Relaxed point defects in KCuHfS3 (P21/m)

Each is one defect in a periodic cell, named by the atoms that it adds and removes. Nearby atoms may have rearranged, and its site needn't be the most stable one. Unless it was free, the lattice is the bulk crystal's, which may come from another functional.

S in place of one Cu atom (Cu7Hf8K8S25, charge +3), loosely relaxed in r2SCAN:
48
Lattice="-5.1662 0 -8.4766 8.4311 -7.4789 0.0445 -8.4311 -7.4789 -0.0445" pbc="T T T"
S -6.684 -12.119 -7.281
S -10.164 -8.392 -7.252
S -6.646 -8.394 -7.341
S -6.609 -4.697 -7.32
S -1.775 -4.641 -7.332
S -1.693 -12.136 -7.164
Hf -8.372 -10.229 -7.121
S -1.726 -8.436 -7.133
S 1.748 -8.366 -7.129
Hf -8.363 -6.548 -7.115
Hf 0.043 -6.446 -7.111
Hf 0.145 -10.338 -7.016
K -4.113 -13.951 -6.367
K -4.187 -10.244 -6.372
K -4.164 -2.814 -6.428
K -4.057 -6.521 -6.13
Cu -7.206 -8.364 -5.108
Cu -7.135 -4.686 -5.085
Cu 0.886 -8.299 -4.971
Cu 1.147 -4.704 -4.962
S -0.43 -6.411 -4.716
S -8.511 -6.51 -4.635
S -0.132 -2.733 -4.619
S -0.054 -10.315 -4.535
S -5.177 -11.951 -3.957
S -5.186 -8.399 -3.862
S 2.399 -7.106 -3.776
S -5.139 -4.667 -3.826
S 3.7 -8.704 -3.652
Cu -6.524 -10.233 -3.436
Cu 2.028 -10.24 -3.429
Cu -6.454 -6.53 -3.408
K -1.091 -8.394 -2.175
K -1.025 -4.677 -2.164
K -1.021 -12.152 -2.107
K -1.02 -0.918 -2.132
S 1.661 -6.696 -1.828
Hf -5.288 -8.371 -1.352
Hf 3.305 -4.52 -1.404
S -3.448 -10.23 -1.313
S -3.493 -6.536 -1.257
Hf -5.271 -4.721 -1.305
S -7.003 -6.529 -1.155
S 4.955 -6.544 -1.223
S -3.384 -2.872 -1.194
S 1.51 -10.252 -1.135
Hf 3.373 -8.582 -1.067
S 1.468 -2.82 -1.134

S in place of one Cu atom (Cu7Hf8K8S25, charge +1), relaxed in r2SCAN:
48
Lattice="-5.1662 0 -8.4766 8.4311 -7.4789 0.0445 -8.4311 -7.4789 -0.0445" pbc="T T T"
S -6.683 -12.119 -7.301
S -6.66 -8.376 -7.329
S -1.731 -8.411 -7.272
S -6.666 -4.673 -7.328
S -1.734 -12.12 -7.159
S -10.173 -8.381 -7.246
S 1.741 -8.359 -7.24
S -1.737 -4.596 -7.208
Hf 0.072 -10.256 -7.068
Hf -8.374 -10.241 -7.142
Hf -8.374 -6.524 -7.114
Hf 0.001 -6.483 -7.092
K -4.217 -2.848 -6.536
K -4.17 -13.965 -6.431
K -4.19 -10.245 -6.341
K -4.102 -6.54 -6.27
Cu -7.218 -8.373 -5.098
Cu -7.14 -4.676 -5.09
Cu 1.017 -8.282 -5.021
Cu 1.184 -4.695 -4.975
S -0.307 -6.449 -4.679
S 0.002 -10.265 -4.551
S -8.521 -6.51 -4.632
S -0.122 -2.748 -4.619
S -5.251 -12.113 -3.869
S -5.169 -8.412 -3.869
S -5.113 -4.731 -3.857
S 2.747 -7.433 -3.846
S 4.085 -8.977 -3.692
Cu -6.497 -10.258 -3.454
Cu 2.146 -10.237 -3.49
Cu -6.455 -6.542 -3.411
K -1.045 -12.1 -2.116
K -0.999 -8.343 -2.114
K -1.007 -4.676 -2.133
K -1.08 -0.902 -2.135
Hf -5.269 -8.394 -1.351
Hf 3.194 -8.325 -1.383
S -3.523 -10.254 -1.278
S -3.493 -6.524 -1.252
S 4.931 -6.466 -1.251
Hf -5.245 -4.659 -1.317
Hf 3.061 -4.672 -1.29
S 1.503 -10.222 -1.24
S -6.99 -6.503 -1.172
S -3.446 -2.845 -1.168
S 1.404 -2.734 -1.155
S 1.437 -6.477 -0.949

S in place of one Cu atom (Cu7Hf8K8S25, charge +2, atomic moments summing to 0.8 μB), loosely relaxed in r2SCAN:
48
Lattice="-5.1662 0 -8.4766 8.4311 -7.4789 0.0445 -8.4311 -7.4789 -0.0445" pbc="T T T"
S -1.784 -4.625 -7.367
S -6.682 -12.114 -7.31
S -6.65 -8.39 -7.337
S -6.613 -4.69 -7.31
S -1.696 -12.134 -7.158
S -10.164 -8.386 -7.249
S -1.736 -8.428 -7.159
Hf -8.383 -10.23 -7.117
S 1.73 -8.357 -7.119
Hf -8.368 -6.546 -7.089
Hf 0.019 -6.426 -7.111
Hf 0.128 -10.335 -6.99
K -4.189 -10.227 -6.365
K -4.174 -2.807 -6.427
K -4.12 -13.947 -6.296
K -4.051 -6.514 -6.141
Cu -7.203 -8.37 -5.109
Cu -7.118 -4.686 -5.081
Cu 0.779 -8.295 -5.025
Cu 1.167 -4.686 -5.016
S -0.471 -6.354 -4.73
S -8.51 -6.509 -4.618
S -0.128 -2.746 -4.62
S -0.049 -10.325 -4.514
S -5.13 -11.924 -3.971
S -5.166 -8.372 -3.857
S 2.287 -7.23 -3.792
S -5.089 -4.709 -3.815
S 3.719 -8.723 -3.659
Cu 2.055 -10.335 -3.351
Cu -6.518 -10.219 -3.428
Cu -6.464 -6.526 -3.373
K -1.074 -8.381 -2.186
K -1.007 -4.673 -2.158
K -1.009 -12.145 -2.101
K -1.018 -0.915 -2.136
S 1.662 -6.693 -1.828
Hf 3.32 -4.515 -1.476
Hf -5.278 -8.375 -1.375
S -3.429 -10.208 -1.306
Hf -5.258 -4.732 -1.321
S -3.478 -6.539 -1.235
S 4.962 -6.534 -1.231
S -3.374 -2.877 -1.18
S 1.519 -10.263 -1.115
Hf 3.378 -8.579 -1.11
S -6.996 -6.53 -1.131
S 1.476 -2.813 -1.143

S in place of one Hf atom (Cu8Hf7K8S25, charge -2), loosely relaxed in r2SCAN:
48
Lattice="-5.1662 0 -8.4766 8.4311 -7.4789 0.0445 -8.4311 -7.4789 -0.0445" pbc="T T T"
S -6.647 -12.198 -7.36
S -10.313 -8.737 -7.398
S -6.603 -8.558 -7.343
S 1.838 -8.327 -7.303
S -1.728 -4.736 -7.264
S -6.53 -4.511 -7.322
Hf -8.321 -10.199 -7.174
S -1.68 -8.413 -7.231
S -1.748 -11.944 -7.142
Hf 0.263 -10.292 -7.074
Hf 0.037 -6.519 -7.079
K -4.285 -6.571 -6.454
K -4.156 -14.037 -6.396
K -4.218 -10.26 -6.346
S -9.47 -6.372 -6.348
K -4.171 -2.852 -6.321
Cu -7.182 -8.382 -5.134
Cu 1.302 -8.39 -5.074
Cu 1.248 -4.683 -5.096
Cu -7.018 -4.598 -5.088
S -0.001 -10.261 -4.583
S -0.066 -6.549 -4.592
S -0.094 -2.799 -4.631
S -8.439 -6.403 -4.509
S -5.077 -12.183 -3.925
S -5.093 -8.449 -3.938
S -4.973 -4.643 -3.885
S 3.392 -8.413 -3.839
Cu -6.438 -10.322 -3.487
Cu -6.27 -6.524 -3.497
Cu 2.07 -10.26 -3.351
Cu 2.035 -6.557 -3.398
K -0.985 -0.947 -2.173
K -0.964 -12.111 -2.081
K -0.995 -8.419 -2.061
K -1.016 -4.724 -2.098
S -3.428 -10.338 -1.353
Hf -5.157 -8.425 -1.412
Hf -5.087 -4.747 -1.424
Hf 3.187 -4.677 -1.393
Hf 3.237 -8.439 -1.346
S -3.473 -6.581 -1.296
S -6.909 -6.537 -1.276
S -3.389 -2.797 -1.266
S 1.495 -6.583 -1.181
S 4.993 -6.552 -1.25
S 1.463 -2.85 -1.234
S 1.552 -10.324 -1.132

S in place of one Hf atom (Cu8Hf7K8S25, charge -4), loosely relaxed in r2SCAN:
48
Lattice="-5.1662 0 -8.4766 8.4311 -7.4789 0.0445 -8.4311 -7.4789 -0.0445" pbc="T T T"
S -6.642 -12.244 -7.36
S -1.678 -12.04 -7.354
S -6.437 -8.704 -7.441
S -10.111 -8.526 -7.399
S -6.432 -4.383 -7.439
S -1.726 -8.394 -7.277
S 1.79 -8.329 -7.323
S -1.724 -4.691 -7.27
Hf 0.131 -10.384 -7.166
Hf -8.302 -10.184 -7.208
Hf 0.04 -6.544 -7.112
K -4.348 -6.544 -6.463
K -3.918 -14.02 -6.372
K -4.055 -10.36 -6.32
K -4.06 -2.729 -6.314
Cu -7.07 -8.567 -5.237
Cu -7.064 -4.529 -5.232
Cu 1.228 -8.397 -5.115
Cu 1.223 -4.704 -5.108
S -8.175 -6.545 -5.022
S -0.085 -10.271 -4.666
S -0.085 -2.824 -4.664
S -0.137 -6.553 -4.619
S -1.677 -14.034 -4.2
S -5.112 -12.193 -3.924
S -5.065 -8.443 -3.941
S 3.317 -8.37 -3.879
S -5.055 -4.64 -3.935
Cu -6.405 -10.323 -3.482
Cu -6.445 -6.539 -3.499
Cu 2.026 -10.245 -3.435
Cu 1.952 -6.544 -3.413
K -0.893 -12.104 -2.069
K -0.997 -8.43 -2.135
K -1.002 -4.66 -2.135
K -0.885 -0.979 -2.062
S -3.401 -6.543 -1.456
S -3.416 -10.342 -1.367
Hf -5.096 -8.35 -1.409
Hf 3.193 -8.416 -1.396
Hf -5.097 -4.732 -1.404
Hf 3.191 -4.668 -1.395
S -3.411 -2.741 -1.37
S -6.897 -6.541 -1.255
S 1.523 -10.28 -1.218
S 1.449 -6.542 -1.191
S 4.944 -6.543 -1.24
S 1.518 -2.802 -1.221

S in place of one Hf atom (Cu8Hf7K8S25, charge -1, atomic moments summing to 0.7 μB), loosely relaxed in r2SCAN:
48
Lattice="-5.1662 0 -8.4766 8.4311 -7.4789 0.0445 -8.4311 -7.4789 -0.0445" pbc="T T T"
S -6.658 -12.198 -7.338
S -10.276 -8.597 -7.344
S -6.596 -8.575 -7.341
S 1.841 -8.295 -7.277
S -6.424 -4.398 -7.345
Hf -8.316 -10.222 -7.157
S -1.682 -8.448 -7.207
S -1.736 -4.703 -7.242
S -1.644 -12.168 -7.124
Hf 0.299 -10.234 -7.086
Hf 0.021 -6.508 -7.058
S -8.841 -6.336 -6.769
K -4.269 -6.566 -6.449
K -4.14 -14.036 -6.35
K -4.18 -10.302 -6.322
K -4.087 -2.799 -6.232
Cu -7.205 -8.402 -5.14
Cu 1.228 -4.679 -5.073
Cu -7.025 -4.559 -5.123
Cu 1.285 -8.383 -5.047
S -8.485 -6.442 -4.717
S -0.022 -10.267 -4.604
S -0.089 -6.544 -4.58
S -0.109 -2.795 -4.616
S -5.109 -12.176 -3.898
S -5.127 -8.436 -3.935
S -5.036 -4.67 -3.892
S 3.354 -8.415 -3.804
Cu -6.463 -10.303 -3.451
Cu -6.373 -6.538 -3.505
Cu 1.999 -6.552 -3.37
Cu 2.031 -10.269 -3.323
K -1.019 -0.969 -2.158
K -1.006 -12.127 -2.128
K -1.011 -8.427 -2.074
K -1.025 -4.727 -2.095
Hf -5.153 -4.765 -1.457
Hf -5.209 -8.426 -1.424
Hf 3.173 -4.696 -1.371
S -3.469 -10.318 -1.32
Hf 3.208 -8.436 -1.32
S -3.502 -6.583 -1.299
S -6.975 -6.547 -1.283
S 1.472 -6.585 -1.152
S 4.979 -6.56 -1.226
S -3.437 -2.829 -1.247
S 1.466 -2.834 -1.187
S 1.532 -10.35 -1.094

S in place of one Hf atom (Cu8Hf7K8S25, charge -3, atomic moments summing to 0.8 μB), loosely relaxed in r2SCAN:
48
Lattice="-5.1662 0 -8.4766 8.4311 -7.4789 0.0445 -8.4311 -7.4789 -0.0445" pbc="T T T"
S -6.644 -12.224 -7.364
S -6.461 -8.672 -7.44
S -10.132 -8.519 -7.379
S -6.461 -4.424 -7.412
S -1.694 -12.048 -7.324
S -1.714 -8.399 -7.274
S 1.79 -8.345 -7.32
S -1.715 -4.687 -7.277
Hf 0.123 -10.384 -7.163
Hf -8.314 -10.184 -7.218
Hf 0.051 -6.544 -7.113
K -4.295 -6.544 -6.477
K -3.973 -14.021 -6.391
K -4.075 -10.338 -6.343
K -4.075 -2.744 -6.336
Cu -7.021 -8.578 -5.238
Cu -7.031 -4.532 -5.204
Cu 1.236 -8.405 -5.111
S -8.165 -6.554 -5.076
Cu 1.23 -4.692 -5.11
S -0.073 -10.3 -4.653
S -0.069 -2.792 -4.662
S -0.115 -6.548 -4.624
S -1.605 -14.026 -4.236
S -5.096 -12.182 -3.931
S -5.083 -8.419 -3.938
S 3.335 -8.381 -3.881
S -5.066 -4.657 -3.923
Cu -6.443 -6.533 -3.568
Cu -6.398 -10.331 -3.477
Cu 2.033 -10.238 -3.426
Cu 1.977 -6.544 -3.424
K -1.004 -8.418 -2.144
K -1.008 -4.674 -2.136
K -0.916 -12.093 -2.03
K -0.914 -0.988 -2.028
S -3.429 -10.321 -1.373
Hf -5.114 -8.352 -1.364
Hf 3.192 -8.411 -1.396
S -3.426 -6.545 -1.442
Hf -5.11 -4.734 -1.358
Hf 3.19 -4.674 -1.4
S -3.423 -2.764 -1.36
S -6.92 -6.539 -1.291
S 1.517 -10.276 -1.213
S 1.455 -6.543 -1.204
S 4.956 -6.543 -1.243
S 1.513 -2.806 -1.221

K in place of one S atom (Cu8Hf8K9S23, charge +1), loosely relaxed in r2SCAN:
48
Lattice="-5.1662 0 -8.4766 8.4311 -7.4789 0.0445 -8.4311 -7.4789 -0.0445" pbc="T T T"
S -6.591 -8.42 -7.382
Hf -8.26 -6.537 -7.39
S -6.585 -4.663 -7.376
S -6.621 -12.115 -7.296
S 1.802 -8.455 -7.25
S -1.662 -12.236 -7.187
S -1.63 -8.417 -7.214
S -10.084 -8.331 -7.236
S -1.637 -4.671 -7.214
Hf -8.307 -10.24 -7.089
Hf 0.121 -10.337 -7.044
Hf 0.103 -6.538 -7.036
K -4.343 -14.022 -6.666
K -4.096 -10.234 -6.326
K -4.129 -6.541 -6.335
K -4.099 -2.85 -6.332
Cu -7.283 -7.896 -5.196
Cu -7.286 -5.193 -5.197
Cu 1.294 -8.491 -5.03
Cu 1.301 -4.603 -5.03
S 0.029 -10.488 -4.585
S 0.026 -6.546 -4.577
S 0.039 -2.599 -4.588
K -2.181 -14.039 -4.357
S -4.998 -12.157 -3.912
S -5.1 -8.388 -3.9
S 3.427 -8.412 -3.87
S -5.102 -4.696 -3.898
Cu -6.349 -10.273 -3.434
Cu 2.072 -10.298 -3.389
Cu -6.433 -6.542 -3.407
Cu 2.103 -6.543 -3.384
K -0.932 -8.438 -2.221
K -0.935 -4.661 -2.223
K -0.819 -12.031 -1.884
K -0.821 -1.072 -1.879
Hf -5.18 -8.433 -1.479
Hf -5.179 -4.658 -1.474
Hf 3.295 -8.417 -1.38
S -3.366 -6.546 -1.396
Hf 3.299 -4.679 -1.379
S -3.391 -10.259 -1.254
S -3.388 -2.829 -1.25
S -6.892 -6.547 -1.21
S 1.591 -6.545 -1.153
S 5.116 -6.55 -1.238
S 1.58 -10.249 -1.141
S 1.583 -2.843 -1.142

K in place of one S atom (Cu8Hf8K9S23, charge +3), loosely relaxed in r2SCAN:
48
Lattice="-5.1662 0 -8.4766 8.4311 -7.4789 0.0445 -8.4311 -7.4789 -0.0445" pbc="T T T"
Hf -8.309 -6.546 -7.639
S -6.644 -12.096 -7.291
S -6.616 -8.372 -7.35
S -6.62 -4.72 -7.341
S -1.664 -12.273 -7.176
S 1.784 -8.476 -7.244
S -1.653 -8.41 -7.219
S -10.092 -8.3 -7.222
S -1.653 -4.678 -7.219
Hf -8.355 -10.272 -7.113
Hf 0.073 -10.298 -7.067
Hf 0.098 -6.543 -7.031
K -4.363 -14.025 -6.756
K -4.085 -6.542 -6.36
K -4.049 -10.279 -6.33
K -4.053 -2.809 -6.333
Cu -6.886 -8.691 -5.162
Cu -6.892 -4.393 -5.155
Cu 1.267 -8.475 -5.022
Cu 1.274 -4.62 -5.027
S -0.067 -10.405 -4.571
S 0.015 -6.546 -4.582
S -0.058 -2.683 -4.574
K -2.378 -14.027 -4.312
S -5.019 -12.154 -3.904
S -5.031 -8.455 -3.901
S 3.409 -8.411 -3.859
S -5.033 -4.633 -3.899
Cu -6.372 -10.348 -3.363
Cu -6.048 -6.545 -3.42
Cu 2.091 -6.542 -3.389
Cu 2.058 -10.218 -3.314
K -0.941 -8.419 -2.213
K -0.944 -4.677 -2.219
K -0.891 -11.975 -1.863
K -0.895 -1.116 -1.868
S -3.397 -6.546 -1.51
Hf -5.249 -8.5 -1.409
Hf 3.285 -8.377 -1.368
S -6.937 -6.545 -1.353
Hf 3.284 -4.717 -1.368
Hf -5.247 -4.595 -1.408
S -3.43 -10.245 -1.25
S 1.566 -6.546 -1.157
S 5.11 -6.547 -1.237
S -3.428 -2.848 -1.249
S 1.543 -10.235 -1.103
S 1.54 -2.857 -1.108

K in place of one S atom (Cu8Hf8K9S23, charge -1), loosely relaxed in r2SCAN:
48
Lattice="-5.1662 0 -8.4766 8.4311 -7.4789 0.0445 -8.4311 -7.4789 -0.0445" pbc="T T T"
S -6.546 -8.405 -7.369
Hf -8.289 -6.539 -7.404
S -6.545 -4.68 -7.36
S -6.655 -12.108 -7.298
S -1.714 -12.242 -7.188
S 1.784 -8.464 -7.244
S -1.642 -8.431 -7.23
S -10.14 -8.324 -7.234
S -1.637 -4.662 -7.229
Hf 0.103 -10.434 -7.077
Hf -8.324 -10.135 -7.121
Hf 0.093 -6.553 -7.052
K -4.377 -14.018 -6.686
K -4.124 -10.234 -6.366
K -4.128 -6.541 -6.367
K -4.121 -2.85 -6.367
Cu -7.275 -7.91 -5.198
Cu -7.283 -5.179 -5.195
Cu 1.279 -8.493 -5.029
Cu 1.285 -4.596 -5.034
S 0.02 -10.493 -4.586
S 0.019 -6.544 -4.572
S 0.028 -2.595 -4.587
K -2.183 -14.036 -4.373
S -4.986 -12.146 -3.918
S -5.089 -8.379 -3.894
S 3.435 -8.427 -3.876
S -5.091 -4.707 -3.893
Cu -6.353 -10.261 -3.434
Cu 2.065 -10.315 -3.384
Cu -6.464 -6.544 -3.412
Cu 2.129 -6.543 -3.39
K -0.882 -8.431 -2.158
K -0.882 -4.675 -2.156
K -0.812 -12.027 -1.86
K -0.815 -1.069 -1.856
Hf 3.315 -8.47 -1.363
Hf -5.167 -8.358 -1.447
S -3.318 -6.545 -1.387
Hf -5.166 -4.729 -1.445
Hf 3.316 -4.623 -1.36
S -3.36 -10.247 -1.26
S -3.355 -2.844 -1.258
S -6.957 -6.545 -1.23
S 1.629 -6.543 -1.164
S 5.122 -6.545 -1.231
S 1.58 -10.255 -1.14
S 1.58 -2.834 -1.147

K in place of one S atom (Cu8Hf8K9S23, charge +2, atomic moments summing to 0.5 μB), loosely relaxed in r2SCAN:
48
Lattice="-5.1662 0 -8.4766 8.4311 -7.4789 0.0445 -8.4311 -7.4789 -0.0445" pbc="T T T"
S -6.588 -8.404 -7.365
Hf -8.262 -6.548 -7.449
S -6.594 -4.684 -7.361
S -6.634 -12.105 -7.294
S -1.657 -12.258 -7.182
S 1.8 -8.466 -7.244
S -1.642 -8.415 -7.224
S -10.09 -8.314 -7.228
S -1.638 -4.672 -7.223
Hf -8.327 -10.25 -7.101
Hf 0.102 -10.313 -7.055
Hf 0.099 -6.545 -7.036
K -4.354 -14.023 -6.706
K -4.099 -6.54 -6.351
K -4.076 -10.252 -6.328
K -4.081 -2.836 -6.333
Cu -7.051 -8.394 -5.14
Cu -7.059 -4.697 -5.136
Cu 1.28 -8.469 -5.026
Cu 1.287 -4.627 -5.029
S -0.027 -10.417 -4.575
S 0.014 -6.547 -4.583
S -0.019 -2.673 -4.578
K -2.252 -14.029 -4.34
S -5.007 -12.154 -3.916
S -5.076 -8.394 -3.899
S 3.421 -8.414 -3.871
S -5.079 -4.69 -3.899
Cu -6.374 -6.545 -3.497
Cu -6.346 -10.296 -3.421
Cu 2.079 -10.272 -3.373
Cu 2.097 -6.543 -3.39
K -0.93 -8.418 -2.207
K -0.933 -4.679 -2.215
K -0.859 -11.992 -1.871
K -0.864 -1.104 -1.866
Hf -5.22 -8.453 -1.446
Hf 3.293 -8.397 -1.381
S -3.386 -6.543 -1.393
Hf 3.293 -4.697 -1.382
Hf -5.221 -4.638 -1.447
S -3.414 -10.244 -1.253
S -6.928 -6.545 -1.29
S -3.411 -2.851 -1.252
S 1.58 -6.545 -1.161
S 5.118 -6.546 -1.236
S 1.567 -10.243 -1.136
S 1.568 -2.847 -1.139

K in place of one Hf atom (Cu8Hf7K9S24, charge -3), relaxed in r2SCAN:
48
Lattice="-5.1662 0 -8.4766 8.4311 -7.4789 0.0445 -8.4311 -7.4789 -0.0445" pbc="T T T"
S -6.646 -12.244 -7.329
S -1.791 -11.916 -7.295
S -6.452 -8.767 -7.288
S -10.222 -8.649 -7.34
S 1.784 -8.321 -7.284
K -8.262 -6.541 -7.257
S -6.452 -4.318 -7.283
S -1.742 -8.364 -7.244
S -1.742 -4.72 -7.245
Hf -8.333 -10.268 -7.126
Hf 0.098 -10.295 -7.078
Hf 0.034 -6.541 -7.067
K -3.998 -14.019 -6.336
K -4.313 -6.542 -6.35
K -4.09 -10.297 -6.218
K -4.092 -2.782 -6.217
Cu -7.222 -8.477 -5.084
Cu 1.231 -8.381 -5.072
Cu 1.229 -4.714 -5.072
Cu -7.224 -4.623 -5.073
S -0.13 -10.22 -4.596
S -0.129 -6.546 -4.58
S -0.127 -2.874 -4.598
S -8.45 -6.551 -4.402
S -5.102 -12.195 -3.896
S -5.132 -8.455 -3.887
S 3.327 -8.368 -3.851
S -5.128 -4.629 -3.885
Cu -6.446 -10.338 -3.453
Cu 1.987 -10.23 -3.407
Cu -6.435 -6.543 -3.352
Cu 1.962 -6.543 -3.372
K -0.955 -12.167 -2.114
K -1.014 -8.436 -2.081
K -1.014 -4.657 -2.077
K -0.951 -0.934 -2.11
S -3.47 -6.543 -1.624
Hf -5.177 -8.391 -1.403
Hf 3.182 -8.42 -1.364
Hf -5.183 -4.696 -1.402
Hf 3.183 -4.668 -1.366
S -3.437 -10.336 -1.307
S -3.44 -2.752 -1.304
S 1.474 -10.256 -1.192
S 4.962 -6.545 -1.238
S 1.479 -2.831 -1.194
S -6.89 -6.544 -1.098
S 1.45 -6.542 -1.15

K in place of one Hf atom (Cu8Hf7K9S24, charge -2, atomic moments summing to 0.9 μB), relaxed in r2SCAN:
48
Lattice="-5.1662 0 -8.4766 8.4311 -7.4789 0.0445 -8.4311 -7.4789 -0.0445" pbc="T T T"
S -6.649 -12.242 -7.318
S -1.779 -11.946 -7.297
S -6.432 -8.777 -7.263
S -10.203 -8.623 -7.316
S 1.776 -8.321 -7.282
K -8.204 -6.539 -7.299
S -6.436 -4.29 -7.289
S -1.744 -8.375 -7.249
S -1.737 -4.706 -7.237
Hf -8.319 -10.27 -7.145
Hf 0.094 -10.284 -7.119
Hf 0.029 -6.541 -7.069
K -4.273 -6.541 -6.371
K -4.025 -14.019 -6.342
K -4.064 -10.311 -6.215
K -4.071 -2.775 -6.203
Cu 1.219 -8.384 -5.068
Cu 1.222 -4.712 -5.059
Cu -7.209 -4.602 -5.087
Cu -7.2 -8.452 -5.034
S -0.13 -10.263 -4.614
S -0.136 -6.546 -4.577
S -0.109 -2.823 -4.594
S -8.419 -6.526 -4.421
S -5.107 -12.185 -3.888
S -5.129 -8.464 -3.871
S 3.317 -8.375 -3.852
S -5.171 -4.661 -3.896
Cu -6.444 -10.357 -3.451
Cu 1.985 -10.221 -3.408
Cu -6.42 -6.596 -3.408
Cu 1.956 -6.544 -3.373
K -0.977 -12.163 -2.08
K -1.021 -8.435 -2.092
K -1.021 -4.657 -2.089
K -0.971 -0.935 -2.082
S -3.496 -6.542 -1.641
Hf 3.166 -8.406 -1.365
Hf -5.198 -4.693 -1.371
Hf 3.173 -4.679 -1.352
S -3.445 -10.331 -1.303
Hf -5.183 -8.393 -1.346
S -3.459 -2.762 -1.33
S 1.468 -10.262 -1.193
S 1.436 -6.541 -1.151
S 4.958 -6.545 -1.24
S 1.479 -2.825 -1.185
S -6.912 -6.554 -1.123

Cu in place of one S atom (Cu9Hf8K8S23, charge +1), loosely relaxed in r2SCAN:
48
Lattice="-5.1662 0 -8.4766 8.4311 -7.4789 0.0445 -8.4311 -7.4789 -0.0445" pbc="T T T"
S -6.609 -8.416 -7.359
Hf -8.315 -6.541 -7.426
S -6.609 -4.668 -7.356
S -6.627 -12.146 -7.323
S 1.799 -8.423 -7.271
S -1.665 -12.223 -7.201
S -1.687 -8.422 -7.201
S -10.093 -8.342 -7.24
S -1.689 -4.668 -7.198
Hf -8.334 -10.285 -7.123
Hf 0.096 -10.285 -7.079
Hf 0.079 -6.542 -7.058
K -4.18 -14.022 -6.324
K -4.101 -10.297 -6.286
K -4.14 -6.541 -6.32
K -4.108 -2.789 -6.291
Cu -7.092 -8.455 -5.127
Cu -7.115 -4.653 -5.125
Cu 1.27 -4.663 -5.055
Cu 1.254 -8.439 -5.049
Cu -8.544 -6.556 -4.737
S -0.078 -10.348 -4.609
S -0.059 -6.545 -4.596
S -0.063 -2.746 -4.609
S -5.103 -12.149 -3.858
S -5.13 -8.394 -3.865
S -5.141 -4.693 -3.868
S 3.319 -8.421 -3.817
Cu -6.435 -10.298 -3.386
Cu -6.477 -6.548 -3.448
Cu 1.998 -6.544 -3.351
Cu 1.984 -10.278 -3.344
K -0.992 -8.435 -2.193
K -0.994 -4.662 -2.195
K -1.018 -12.107 -2.056
K -1.019 -0.992 -2.045
Hf -5.281 -8.452 -1.408
S -3.439 -6.544 -1.398
Hf -5.282 -4.64 -1.41
S -3.474 -10.267 -1.258
Hf 3.194 -8.405 -1.349
Hf 3.197 -4.688 -1.345
S -3.475 -2.825 -1.259
S -6.973 -6.547 -1.203
S 4.983 -6.547 -1.217
S 1.466 -10.277 -1.11
S 1.478 -6.544 -1.121
S 1.466 -2.814 -1.111

Cu in place of one S atom (Cu9Hf8K8S23, charge +3), loosely relaxed in r2SCAN:
48
Lattice="-5.1662 0 -8.4766 8.4311 -7.4789 0.0445 -8.4311 -7.4789 -0.0445" pbc="T T T"
S -6.582 -8.414 -7.356
S -6.585 -4.674 -7.357
S -6.6 -12.188 -7.316
S -10.089 -8.425 -7.266
S 1.831 -8.379 -7.276
S -1.591 -8.33 -7.31
S -1.584 -4.758 -7.306
S -1.658 -12.141 -7.221
Hf 0.152 -10.321 -7.091
Hf -8.277 -10.241 -7.135
Hf -8.315 -6.543 -7.11
Hf 0.178 -6.545 -6.858
K -4.102 -14.019 -6.552
K -4.049 -10.236 -6.278
K -4.108 -6.538 -6.269
K -4.049 -2.842 -6.282
Cu -7.148 -8.393 -5.148
Cu -7.145 -4.698 -5.148
Cu 1.381 -8.439 -4.997
Cu 1.371 -4.652 -4.992
S -8.474 -6.545 -4.653
S -0.026 -10.253 -4.62
S -0.029 -2.837 -4.62
S -0.063 -6.545 -4.516
S -5.073 -8.414 -3.874
S -5.071 -4.673 -3.874
S -4.982 -12.021 -3.78
S 3.454 -8.545 -3.735
Cu -6.532 -10.116 -3.388
Cu -6.398 -6.543 -3.437
Cu 1.906 -10.447 -3.346
Cu 4.093 -6.543 -3.332
Cu 1.724 -6.546 -3.248
K -1.06 -12.169 -2.239
K -1.057 -0.93 -2.239
K -1.066 -8.456 -2.143
K -1.065 -4.639 -2.14
Hf -5.194 -8.345 -1.407
Hf -5.194 -4.747 -1.407
S -3.475 -10.314 -1.257
Hf 3.014 -8.655 -1.259
S -3.424 -6.545 -1.278
Hf 3.008 -4.43 -1.26
S -3.479 -2.774 -1.257
S -6.95 -6.544 -1.222
S 1.389 -10.373 -1.126
S 1.387 -2.712 -1.122
S 1.613 -6.545 -1.036

Cu in place of one S atom (Cu9Hf8K8S23, charge -1, atomic moments summing to 1.2 μB), loosely relaxed in r2SCAN:
48
Lattice="-5.1662 0 -8.4766 8.4311 -7.4789 0.0445 -8.4311 -7.4789 -0.0445" pbc="T T T"
S -6.614 -8.422 -7.351
S -6.617 -4.662 -7.355
S -6.647 -12.154 -7.315
S -10.15 -8.406 -7.26
S 1.783 -8.419 -7.256
Hf -8.36 -6.552 -7.348
S -1.711 -12.173 -7.202
S -1.698 -8.423 -7.209
S -1.702 -4.667 -7.208
Hf 0.071 -10.333 -7.094
Hf -8.365 -10.234 -7.14
Hf 0.071 -6.538 -7.067
K -4.167 -14.023 -6.353
K -4.145 -10.283 -6.325
K -4.175 -6.543 -6.337
K -4.149 -2.805 -6.335
Cu -7.093 -8.449 -5.118
Cu -7.095 -4.644 -5.117
Cu 1.229 -8.438 -5.041
Cu 1.247 -4.665 -5.049
Cu -8.565 -6.546 -4.746
S -0.082 -10.353 -4.596
S -0.079 -6.545 -4.589
S -0.073 -2.747 -4.602
S -5.095 -12.149 -3.877
S -5.108 -8.394 -3.869
S -5.106 -4.691 -3.864
S 3.328 -8.424 -3.831
Cu -6.491 -6.543 -3.477
Cu -6.428 -10.295 -3.399
Cu 2.011 -6.547 -3.36
Cu 1.998 -10.281 -3.342
K -0.969 -8.44 -2.146
K -0.971 -4.664 -2.145
K -0.982 -12.121 -2.04
K -0.986 -0.98 -2.041
Hf -5.224 -8.359 -1.375
S -3.396 -6.548 -1.38
Hf -5.228 -4.73 -1.379
Hf 3.204 -4.63 -1.352
S -3.435 -10.283 -1.268
Hf 3.205 -8.445 -1.349
S -3.438 -2.812 -1.263
S -7.005 -6.543 -1.224
S 4.986 -6.545 -1.206
S 1.483 -10.285 -1.117
S 1.505 -6.545 -1.133
S 1.477 -2.808 -1.131
